Relaxed crystal structures

ScZr3C4 (Pm-3m), relaxed in r2SCAN:
{"group": "Pm-3m", "cell": {"a": 4.699}, "sites": [["Sc", "1a", 0, 0, 0], ["Zr", "3c", 0, 0.5, 0.5], ["C", "1b", 0.5, 0.5, 0.5], ["C", "3d", 0.5, 0, 0]]}

Zr2Be2C3 (R-3m), relaxed in r2SCAN:
{"group": "R-3m", "cell": {"a": 3.255, "c": 24.009}, "sites": [["Zr", "6c", 0, 0, 0.3907], ["Be", "6c", 0, 0, 0.1402], ["C", "3a", 0, 0, 0], ["C", "6c", 0, 0, 0.7827]]}

Zr2B2C (R-3m), relaxed in PBEsol:
{"group": "R-3m", "cell": {"a": 3.22, "c": 18.627}, "sites": [["Zr", "6c", 0, 0, 0.4043], ["B", "6c", 0, 0, 0.1684], ["C", "3a", 0, 0, 0]]}

ZrBeBC (P-3m1), relaxed in r2SCAN:
{"group": "P-3m1", "cell": {"a": 3.186, "c": 8.875}, "sites": [["Zr", "2c", 0, 0, 0.2026], ["B", "2d", "1/3", "2/3", 0.9938], ["C", "2d", "1/3", "2/3", 0.3636], ["Be", "2d", "1/3", "2/3", 0.5751]]}

Zr2BeBC2 (R-3m), relaxed in r2SCAN:
{"group": "R-3m", "cell": {"a": 3.249, "c": 42.882}, "sites": [["Zr", "6c", 0, 0, 0.0422], ["Zr", "6c", 0, 0, 0.4388], ["C", "6c", 0, 0, 0.7399], ["C", "6c", 0, 0, 0.1384], ["Be", "6c", 0, 0, 0.8183], ["B", "6c", 0, 0, 0.6654]]}

Zr3B2C2 (R-3m), relaxed in PBEsol:
{"group": "R-3m", "cell": {"a": 3.249, "c": 26.673}, "sites": [["Zr", "3a", 0, 0, 0], ["Zr", "6c", 0, 0, 0.4331], ["C", "6c", 0, 0, 0.7179], ["B", "6c", 0, 0, 0.1651]]}

ScZr2B4C (R-3m), relaxed in r2SCAN:
{"group": "R-3m", "cell": {"a": 3.207, "c": 29.469}, "sites": [["Sc", "3b", 0, 0, 0.5], ["Zr", "6c", 0, 0, 0.3785], ["B", "6c", 0, 0, 0.1081], ["B", "6c", 0, 0, 0.7736], ["C", "3a", 0, 0, 0]]}

MgZr2B4C (R-3m), relaxed in r2SCAN:
{"group": "R-3m", "cell": {"a": 3.192, "c": 29.525}, "sites": [["Mg", "3b", 0, 0, 0.5], ["Zr", "6c", 0, 0, 0.3785], ["B", "6c", 0, 0, 0.1069], ["B", "6c", 0, 0, 0.773], ["C", "3a", 0, 0, 0]]}

ScZr4B6C2 (R-3m), relaxed in r2SCAN:
{"group": "R-3m", "cell": {"a": 3.22, "c": 48.32}, "sites": [["Sc", "3a", 0, 0, 0], ["Zr", "6c", 0, 0, 0.074], ["Zr", "6c", 0, 0, 0.4625], ["B", "6c", 0, 0, 0.7023], ["B", "6c", 0, 0, 0.3697], ["B", "6c", 0, 0, 0.1659], ["C", "6c", 0, 0, 0.7681]]}

ScZr2B4C (R-3m), relaxed in r2SCAN:
{"group": "R-3m", "cell": {"a": 3.207, "c": 58.937}, "sites": [["Zr", "3a", 0, 0, 0], ["Zr", "3b", 0, 0, 0.5], ["Zr", "6c", 0, 0, 0.3793], ["Sc", "6c", 0, 0, 0.4402], ["C", "6c", 0, 0, 0.6904], ["B", "6c", 0, 0, 0.7443], ["B", "6c", 0, 0, 0.0769], ["B", "6c", 0, 0, 0.1366], ["B", "6c", 0, 0, 0.8032]]}

ScZr2B4C (P63/mmc), relaxed in r2SCAN:
{"group": "P6_3/mmc", "cell": {"a": 3.207, "c": 19.648}, "sites": [["Sc", "2c", "1/3", "2/3", 0.25], ["Zr", "4f", "1/3", "2/3", 0.0677], ["B", "4e", 0, 0, 0.1622], ["B", "4f", "1/3", "2/3", 0.6604], ["C", "2a", 0, 0, 0]]}
